Relaxed structures: R-3m RbDyO2(10-11) on F-43m ZnSe(110)

2 cells of RbDyO2(10-11) on 2 of ZnSe(110), with [1-210] along [1-1-2]; the film is strained by +4.1% and −4.7% in the plane and +0.4% along its normal. The learned potential PET-MAD placed the film on the substrate, for up to three pairs of terminations. DFT then relaxed up to 6 Å on each side of the interface, with the rest of the substrate held and the rest of the film rigid, and the same atoms of each slab alone.

The strained slab of R-3m RbDyO2(10-11) alone (14 Dy, 28 O and 14 Rb atoms), relaxed in r2SCAN+rVV10:
56
Lattice="3.9914 5.6447 0 -3.9914 5.6447 0 0 0 36" pbc="T T F"
Rb -0.336 7.575 6.975
O -0.014 5.308 8.329
O 1.887 8.026 8.344
Dy -0.225 3.272 9.171
Dy 1.876 6.023 9.236
O -0.068 1.051 9.931
O 1.907 3.786 9.892
Rb 0.595 9.544 10.318
Rb -1.412 6.689 10.382
O -0.756 3.672 11.244
O 1.26 6.457 11.268
Dy -0.682 1.487 12.072
Dy 1.314 4.289 12.071
O 1.327 2.15 12.874
O 3.323 4.972 12.863
Rb -1.99 4.903 13.533
Rb 0.006 7.726 13.533
O -1.341 1.988 14.206
O 0.654 4.811 14.206
Dy 0.678 2.636 15.022
Dy 2.674 5.458 15.022
O -3.291 6.111 15.839
O -1.295 8.933 15.839
Rb -0.643 6.018 16.512
Rb 1.353 8.841 16.512
O 0.006 3.103 17.185
O 2.001 5.926 17.185
Dy 0.029 0.928 18.001
Dy 2.025 3.751 18.001
O -1.944 7.226 18.818
O 0.052 10.048 18.818
Rb -1.292 4.311 19.492
Rb 0.704 7.133 19.492
O -0.643 1.396 20.165
O 1.353 4.218 20.165
Dy 1.376 2.043 20.981
Dy 3.372 4.866 20.981
O -2.593 5.518 21.798
O -0.597 8.341 21.798
Rb 0.055 5.426 22.471
Rb 2.051 8.248 22.471
O 0.733 2.527 23.126
O 2.729 5.349 23.134
Dy -3.244 6.032 23.94
Dy -1.251 8.835 23.938
O 0.804 9.508 24.744
O -1.17 6.656 24.768
Rb -0.524 3.642 25.699
Rb 1.469 6.448 25.763
O 0.157 0.882 26.096
O 2.132 3.639 26.077
Dy 0.184 9.946 26.786
Dy -1.727 7.062 26.852
O -1.948 5.046 27.741
O 0.129 7.96 27.729
Rb -1.904 2.951 29.424
